Relaxed structures from a DFT study of an O vacancy near the interface of HfO2/SiO2 on Si(001)

They can include metastable forms and reference structures, such as a clean host or a free molecule. Learned potentials proposed many of the starting structures, and made any amorphous part.

A periodic cell (H8Hf66O259Si244, charge +1, net moment 1 μB), relaxed in HSE06:
577
Lattice="10.8885 10.8885 0 -10.8885 10.8885 0 1.0762 -0.3654 37.9438" pbc="T T T"
O -8.013 13.621 0.133
O -2.619 18.979 0.073
O -2.544 8.104 0.203
O 2.875 13.598 0.169
Si -1.469 20.124 0.249
Si -1.403 9.259 0.269
Si -6.837 14.745 0.282
Si 4.053 14.72 0.3
Si 1.622 1.731 0.419
Si 2.037 7.062 0.373
Si -6.777 9.375 0.42
Si 2.022 17.914 0.365
Si -3.667 6.972 0.507
Si 4.137 9.392 0.463
Si 1.642 12.579 0.485
Si -3.745 17.873 0.528
Si -1.696 3.559 0.625
Si -3.372 12.67 0.596
Si 7.53 12.661 0.585
Si -1.698 14.449 0.617
Si 0.268 8.145 1.548
Si 0.231 19.011 1.511
Si -8.048 10.935 1.613
Si 3.044 5.461 1.715
Si -5.243 8.189 1.746
Si -2.388 10.893 1.724
Si 2.864 10.926 1.676
Si 8.489 10.879 1.729
Si -5.208 13.666 1.66
Si 5.695 13.652 1.665
Si 3.044 16.336 1.721
Si -2.56 5.378 1.802
Si 5.647 8.22 1.818
Si -2.578 16.275 1.777
Si 0.123 2.755 1.856
Si 0.116 13.644 1.862
Si -1.083 6.789 2.993
Si -9.365 9.519 2.97
Si 1.539 9.522 3.019
Si -3.844 9.565 3.048
Si -6.609 12.261 2.974
Si 4.299 12.268 3.006
Si -1.099 17.674 2.983
Si 1.576 4.157 3.066
Si -6.533 6.795 3.124
Si 4.348 6.793 3.143
Si 7.05 9.588 3.095
Si -3.956 14.999 3.148
Si 1.572 15.041 3.072
Si -1.085 1.279 3.187
Si -3.947 4.1 3.157
Si -1.091 12.175 3.197
Si -2.523 2.699 4.43
Si 0.228 5.485 4.438
Si -7.975 8.186 4.367
Si -2.47 8.158 4.366
Si 2.92 8.182 4.4
Si -5.249 10.913 4.378
Si 5.645 10.928 4.418
Si -7.949 13.623 4.373
Si -2.531 13.597 4.426
Si 2.941 13.628 4.385
Si 0.22 16.375 4.432
Si -2.468 19.042 4.375
Si -5.233 5.46 4.531
Si -10.617 10.821 4.487
Si 0.267 10.832 4.503
Si -5.233 16.348 4.538
Si -6.599 9.539 5.745
Si -1.143 4.086 5.764
Si 4.262 4.074 5.799
Si -3.82 6.83 5.796
Si 1.575 6.838 5.786
Si -1.145 9.492 5.793
Si 4.295 9.54 5.768
Si -9.272 12.251 5.777
Si -3.899 12.252 5.77
Si 1.618 12.257 5.788
Si 7.002 12.261 5.794
Si -1.148 14.978 5.764
Si 4.264 14.971 5.803
Si -3.821 17.718 5.804
Si 1.575 17.733 5.769
Si -1.138 20.378 5.793
Si 0.224 2.721 7.121
Si 2.921 5.465 7.132
Si -5.221 8.188 7.122
Si 5.672 8.187 7.136
Si -2.519 10.885 7.104
Si 8.379 10.881 7.111
Si -5.242 13.613 7.134
Si 0.221 13.616 7.124
Si 5.649 13.623 7.143
Si 2.918 16.363 7.127
Si -2.485 5.444 7.155
Si 0.213 8.155 7.163
Si -7.926 10.902 7.15
Si 2.96 10.904 7.162
Si -2.485 16.332 7.159
Si 0.219 19.043 7.161
Si -1.16 1.359 8.468
Si -3.878 4.086 8.495
Si 1.57 4.109 8.48
Si -6.586 6.811 8.48
Si -1.138 6.803 8.529
Si 4.303 6.806 8.485
Si -9.307 9.528 8.49
Si -3.856 9.546 8.487
Si 1.577 9.527 8.494
Si 7.038 9.545 8.495
Si -1.165 12.249 8.464
Si -6.566 12.263 8.514
Si 4.324 12.267 8.519
Si -3.881 14.967 8.49
Si 1.568 15.004 8.479
Si -1.135 17.693 8.529
Si 2.962 2.781 9.827
Si -7.927 8.181 9.849
Si 2.96 8.179 9.85
Si 0.174 10.868 9.819
Si 11.068 10.866 9.82
Si -2.533 13.594 9.845
Si 8.358 13.594 9.844
Si 2.96 13.674 9.826
Si -5.233 5.449 9.852
Si 0.219 5.439 9.874
Si 5.656 5.443 9.853
Si -2.517 8.178 9.864
Si 8.376 8.176 9.869
Si -5.187 10.909 9.859
Si 5.704 10.911 9.861
Si 0.219 16.329 9.876
Si 1.571 1.377 11.062
Si 1.569 12.268 11.059
Si -1.194 4.084 11.182
Si -3.895 6.821 11.207
Si 1.592 6.819 11.206
Si 6.995 6.817 11.207
Si -6.525 9.533 11.188
Si 4.363 9.533 11.187
Si -1.196 14.973 11.183
Si 1.593 17.709 11.206
Si 4.323 4.103 11.26
Si -1.178 9.538 11.251
Si 9.714 9.538 11.253
Si -3.855 12.245 11.275
Si 7.035 12.246 11.276
Si 4.322 14.995 11.258
Si 0.181 2.654 12.417
Si -7.912 10.973 12.39
Si 2.975 10.974 12.387
Si 0.18 13.542 12.416
Si -2.542 5.467 12.553
Si 2.972 5.516 12.594
Si -5.2 8.182 12.622
Si 0.225 8.173 12.562
Si 5.688 8.18 12.621
Si -5.206 13.617 12.645
Si 5.683 13.619 12.642
Si -2.543 16.354 12.558
Si 2.972 16.406 12.594
Si 0.227 19.062 12.566
Si -2.552 10.849 12.685
Si 8.338 10.849 12.685
Si 1.535 4.044 13.691
Si -9.214 9.605 13.729
Si 1.673 9.605 13.726
Si 1.534 14.933 13.69
Si -1.154 6.819 13.913
Si -6.604 12.203 13.917
Si -1.096 12.213 13.909
Si 4.284 12.205 13.913
Si 9.793 12.213 13.91
Si -1.153 17.707 13.915
Si -6.631 6.924 14.036
Si 4.258 6.923 14.036
Si -3.87 15.015 14.004
Si 7.019 15.017 13.999
Si -3.88 9.481 14.139
Si 7.01 9.481 14.137
Si 2.624 2.52 15.05
Si 0.049 5.182 15.047
Si 2.623 13.409 15.048
Si 0.049 16.069 15.049
Si 0.568 0.187 15.144
Si 0.567 11.075 15.143
Si -2.159 2.975 15.16
Si -7.604 8.778 15.204
Si 3.285 8.781 15.201
Si -5.786 10.403 15.219
Si 5.103 10.405 15.214
Si -2.158 13.862 15.162
Si -5.026 5.768 15.293
Si 5.861 5.768 15.298
Si -2.645 7.847 15.448
Si 8.244 7.847 15.45
O 1.569 1.396 15.59
O -1.045 4.087 15.65
O 1.569 12.284 15.586
O -1.044 14.974 15.651
O -3.821 6.765 15.756
O 7.067 6.765 15.755
H 0.832 5.805 16.136
H 0.833 16.691 16.138
O 3.045 3.336 16.391
O 3.042 14.224 16.39
O 0.323 10.254 16.544
O -2.721 13.097 16.492
O 8.164 13.098 16.489
O 0.321 21.141 16.545
H -5.507 10.829 16.62
H 5.382 10.831 16.616
O 5.134 5.397 16.709
O 2.505 8.666 16.673
O 5.132 16.278 16.7
O 2.499 19.546 16.674
O -1.975 8.107 16.936
O -1.978 18.994 16.94
Si 1.295 9.372 17.513
Si 1.292 20.257 17.514
Si 2.579 3.399 17.935
Si 2.578 14.286 17.934
O -4.426 14.423 17.913
O 6.46 14.42 17.914
O -0.854 5.935 17.983
Si -3.028 13.613 17.989
Si 7.859 13.612 17.988
O -0.853 16.823 17.985
O 1.062 4.002 18.065
Si 5.31 4.645 18.114
O 1.061 14.889 18.07
Si 5.308 15.532 18.108
Si -1.093 7.525 18.175
O 0.346 8.259 18.203
Si -1.097 18.412 18.18
O 0.34 19.15 18.21
O -1.675 3.496 18.474
O -1.674 14.385 18.479
O 3.818 4.219 18.616
Si -0.396 4.512 18.623
O -8.238 12.807 18.554
O 2.655 12.806 18.554
O 3.816 15.109 18.613
Si -0.395 15.401 18.628
O -8.921 10.271 18.676
O 1.965 10.273 18.68
O -3.402 12.386 18.946
O 7.487 12.382 18.943
O -4.955 5.573 19.281
O 5.936 5.568 19.293
Si -8.838 11.662 19.498
Si 2.054 11.664 19.501
O -1.858 7.774 19.616
O -1.868 18.652 19.62
O 0.544 1.269 19.875
O 0.549 12.166 19.879
O -4.226 10.088 19.967
O 6.657 10.087 19.968
O -0.187 4.744 20.2
Si -3.359 11.447 20.24
Si 7.523 11.447 20.24
O -0.187 15.635 20.205
O 9.11 11.147 20.47
O -1.771 11.155 20.473
Si -4.527 5.197 20.795
O -7.975 11.502 20.85
Si -4.522 16.082 20.807
O 2.916 11.502 20.854
Si -0.507 1.038 21.05
O -3.086 4.551 21.094
Si -0.501 11.936 21.054
O -3.08 15.436 21.105
Si -1.697 8.005 21.212
Si -1.702 18.887 21.216
Hf -4.906 8.806 21.276
Hf 5.987 8.805 21.282
O -5.627 15.061 21.445
O 5.255 15.062 21.43
O -4.539 6.672 21.491
O 6.355 6.666 21.508
O -0.55 8.969 21.634
O -3.84 12.122 21.619
O 7.042 12.124 21.617
O -0.551 19.849 21.625
O 3.236 5.781 21.678
O 3.231 16.67 21.665
Hf -1.188 4.479 21.806
Hf -1.182 15.373 21.816
O -0.862 2.425 21.892
O -6.751 8.249 21.902
O 4.146 8.248 21.901
O -0.856 13.32 21.901
O -3.055 8.564 22.021
O 7.835 8.562 22.032
O -1.58 6.59 22.058
O -1.584 17.477 22.07
O 2.825 3.176 22.175
Si 3.87 4.388 22.198
O 1.549 7.73 22.156
O 2.82 14.062 22.166
Si 3.864 15.276 22.184
O 1.54 18.611 22.154
O 0.157 0.295 22.332
O 0.169 11.195 22.336
Si 3.006 7.209 22.378
Si 2.999 18.093 22.373
O -5.488 10.271 22.557
O 5.413 10.267 22.567
Hf -7.782 11.946 22.756
Hf 3.11 11.951 22.761
O 0.371 4.824 23.143
Hf 0.695 9.261 23.131
Hf 0.683 20.137 23.131
O 0.379 15.722 23.156
Hf -3.326 6.652 23.304
O -8.311 9.981 23.276
O 2.594 9.986 23.283
Hf -3.324 17.535 23.321
Hf -4.332 11.753 23.499
Hf 6.555 11.761 23.503
O -6.025 12.838 23.556
O 4.861 12.839 23.564
O 1.567 1.842 23.725
O 1.579 12.739 23.744
O -4.437 5.032 23.806
O 3.822 15.504 23.842
O -4.432 15.914 23.835
Hf -0.468 1.563 23.937
O 3.827 4.614 23.856
O -2.051 4.888 23.938
Hf -0.462 12.457 23.945
O -5.024 7.624 24.035
O -2.494 12.88 23.999
O 8.386 12.888 23.991
O -2.046 15.767 23.952
O 3.328 18.106 24.048
O 3.337 7.227 24.051
O 5.87 7.619 24.059
Hf -6.462 9.205 24.102
Hf 4.439 9.208 24.119
Hf 1.824 3.852 24.172
Hf 1.832 14.746 24.175
Hf -0.476 6.06 24.709
O 0.562 7.857 24.663
O -0.238 10.644 24.742
O 10.616 10.631 24.735
Hf -0.479 16.933 24.74
O 0.563 18.726 24.668
O -2.174 7.46 24.766
O -2.177 18.328 24.799
O -4.687 10.166 24.868
O 6.213 10.178 24.879
Hf 5.027 5.935 24.995
Hf -3.405 14.505 25.005
Hf 7.481 14.519 24.988
Hf 5.025 16.827 24.974
O -7.195 11.236 25.063
O 3.686 11.254 25.087
O 0.093 3.08 25.256
O 0.098 13.987 25.261
O 1.359 5.508 25.447
O -4.342 12.579 25.506
O 6.549 12.588 25.515
O 1.358 16.383 25.477
Hf -6.376 13.096 25.683
Hf 4.517 13.105 25.706
O 2.69 3.025 25.895
O 2.692 13.942 25.923
O -5.32 14.911 25.941
O 5.575 14.925 25.903
Hf 2.142 7.341 26.007
O -7.207 8.79 26.013
O 3.689 8.8 26.02
Hf 2.143 18.21 26.023
O -4.201 6.297 26.311
O 6.686 6.286 26.35
O 3.739 6.047 26.513
O -2.287 9.781 26.504
O 3.75 16.928 26.515
O -1.109 6.025 26.593
O 8.615 9.743 26.554
O -1.108 16.906 26.631
Hf -4.073 10.649 26.72
Hf 6.839 10.66 26.729
Hf -2.594 7.596 26.762
Hf 8.299 7.561 26.797
Hf -0.37 10.445 26.79
Hf 10.526 10.451 26.785
O 1.439 0.786 26.855
O -2.919 3.779 26.887
O 1.272 9.154 26.874
Hf -7.881 10.487 26.894
Hf 3.011 10.498 26.915
O 1.45 11.706 26.939
O -2.92 14.648 26.899
O 1.251 20.001 26.891
O -0.964 12.366 27.024
O 9.907 12.356 27.047
Hf 0.912 13.641 27.145
Hf 0.916 2.733 27.151
O -6.225 11.806 27.336
O 4.666 11.822 27.352
O 6.443 8.863 27.527
O -4.402 8.844 27.554
Hf -4.393 4.945 27.865
Hf -4.404 15.805 27.898
O -0.92 7.959 28.011
O 1.925 6.927 28.066
O -3.659 12.024 28.15
O 1.926 17.771 28.098
O -0.922 18.78 28.11
O -0.53 3.932 28.191
O 7.228 12.05 28.167
O -0.54 14.808 28.209
O 2.206 3.824 28.315
Hf -2.047 13.377 28.354
Hf 8.833 13.414 28.351
O 4.886 14.586 28.396
O 2.178 14.682 28.406
Hf 3.363 5.494 28.492
O -2.869 6.19 28.53
O -6.021 14.588 28.474
Hf 3.387 16.324 28.489
O -2.871 17.032 28.572
Hf -0.938 5.881 28.726
O -5.675 6.416 28.83
O 5.208 6.42 28.844
Hf -0.944 16.738 28.795
O -8.13 9.718 28.856
O 2.756 9.731 28.886
O 10.617 10.323 28.872
O -0.281 10.355 28.871
Hf 0.817 8.533 28.976
Hf 0.826 19.386 28.982
Hf -5.328 12.766 29.168
Hf 5.544 12.785 29.172
O 0.904 1.896 29.344
Hf -5.15 8.352 29.372
Hf 5.74 8.369 29.354
O -3.637 14.325 29.367
O 7.253 14.377 29.389
O 0.811 12.84 29.53
O -5.524 10.491 29.649
O 5.368 10.543 29.643
O -7.199 12.401 29.869
O 3.658 12.452 29.891
O 0.162 6.952 30.108
Hf 2.347 2.995 30.185
O -1.731 12.707 30.249
O 9.236 12.787 30.243
O 0.188 17.807 30.224
O 7.408 8.357 30.262
Hf 2.291 13.889 30.297
O 2.891 5.115 30.381
O -3.547 8.24 30.373
O 3.12 15.929 30.415
Hf -7.325 10.39 30.505
Hf 3.595 10.396 30.528
Hf -0.052 11.36 30.618
Hf 10.861 11.422 30.552
O -1.367 4.653 30.766
O -1.363 15.476 30.804
O -6.527 8.48 30.888
O 4.422 8.511 30.881
O 0.863 9.375 30.892
O 0.942 20.284 30.878
O -5.067 13.345 31.22
O 5.825 13.379 31.232
Hf -3.006 14.07 31.34
Hf 7.9 14.163 31.365
O 1.92 0.867 31.597
O 1.042 3.69 31.648
O 1.9 11.775 31.678
Si 7.72 8.593 31.824
O 1.108 15.134 31.779
Si -3.189 8.444 31.93
O -3.863 15.818 31.861
Si -0.327 4.493 31.977
O 3.502 3.396 32.058
O -3.807 4.961 32.08
Hf 0.262 7.868 32.141
O 9.221 8.19 32.112
O 3.463 14.127 32.15
Si -0.425 15.475 32.106
Hf 0.291 18.866 32.127
O 2.414 7.186 32.243
O -1.732 7.878 32.184
O 7.395 10.111 32.242
O -3.451 9.981 32.319
O -1.045 11.013 32.319
O 9.866 11.063 32.259
O 2.337 18.027 32.311
Hf 2.462 5.17 32.451
Si 4.843 13.375 32.53
Si -6.071 13.482 32.506
Hf 2.888 16.057 32.507
O 0.343 5.812 32.613
O 6.608 7.66 32.624
O 3.154 9.788 32.644
O -7.721 9.85 32.701
O -3.116 12.618 32.671
O 7.809 12.687 32.659
O -4.394 7.624 32.76
Si 6.529 6.008 32.917
Hf 4.071 7.931 32.944
Hf -6.864 8.02 32.932
Si 8.398 11.218 32.907
O 4.281 11.885 32.856
O -6.662 12.002 32.861
O 4.89 6.016 33.011
Si -2.518 11.158 32.956
Si 2.736 11.299 33.012
Si -8.178 11.388 32.988
O 4.78 16.837 32.956
O -0.607 16.863 33.009
O -1.096 3.602 33.111
Si -4.448 5.984 33.106
O -0.981 14.3 33.107
O -5.447 14.182 33.834
O 0.296 8.712 33.927
O 5.416 14.13 33.855
O 0.475 19.714 33.919
O -3.218 16.748 34.113
O 1.912 0.804 34.315
O 2.496 5.24 34.402
O 2.003 11.52 34.391
O 2.357 16.14 34.399
Si -1.635 16.937 34.406
O -3.669 5.865 34.516
O 8.284 10.967 34.52
O -2.656 10.95 34.571
Si -0.879 3.444 34.765
O 3.426 7.662 34.801
Si -0.779 14.173 34.771
O 3.527 18.479 34.793
O 0.653 2.911 35.1
O 0.709 13.604 35.143
O -1.379 18.346 35.103
O 3.503 2.536 35.327
O -1.248 4.909 35.319
O -1.608 7.463 35.256
O -2.033 13.351 35.316
O 8.836 13.38 35.287
O -1.02 15.705 35.257
Si 2.478 6.487 35.433
Si -0.115 8.138 35.371
O 3.53 13.324 35.363
Si 5.144 13.623 35.404
Si -5.762 13.696 35.377
Si 2.519 17.361 35.448
Si 0.033 19.156 35.358
Si 1.974 1.964 35.461
Si -2.381 6.068 35.506
O 6.248 12.427 35.533
O -4.667 12.485 35.538
Si 2.032 12.69 35.517
Si -3.068 12.122 35.602
Si 7.86 12.113 35.578
O 0.96 6.983 35.706
O 1.094 18.03 35.79
O -0.061 9.21 36.614
O 5.452 14.647 36.63
O -5.443 14.707 36.617
O -0.085 20.181 36.618
O 1.892 1.256 36.91
O 2.904 5.93 36.894
O 2.944 16.751 36.886
O -3.024 6.008 36.988
O 1.945 12.012 36.973
H -5.059 9.572 37.145
O 8.198 11.645 37.071
O -2.749 11.651 37.098
H -0.148 3.609 37.233
H 5.871 9.61 37.208
H -0.138 14.488 37.226
O -6.794 7.884 37.892
O 4.137 7.899 37.909
